Relaxed crystal structures

FePd9Ga2 (P4/mmm), relaxed in r2SCAN:
{"group": "P4/mmm", "cell": {"a": 3.892, "c": 11.543}, "sites": [["Fe", "1a", 0, 0, 0], ["Pd", "1c", 0.5, 0.5, 0], ["Pd", "2e", 0, 0.5, 0.5], ["Pd", "2h", 0.5, 0.5, 0.332], ["Pd", "4i", 0, 0.5, 0.1641], ["Ga", "2g", 0, 0, 0.3345]]}

Li5FePd6 (Immm), relaxed in r2SCAN:
{"group": "Immm", "cell": {"a": 4.209, "b": 5.932, "c": 12.61}, "sites": [["Li", "2a", 0, 0, 0], ["Li", "4i", 0, 0, 0.335], ["Li", "4j", 0.5, 0, 0.1683], ["Fe", "2d", 0.5, 0, 0.5], ["Pd", "4h", 0, 0.2505, 0.5], ["Pd", "8l", 0, 0.2495, 0.1656]]}
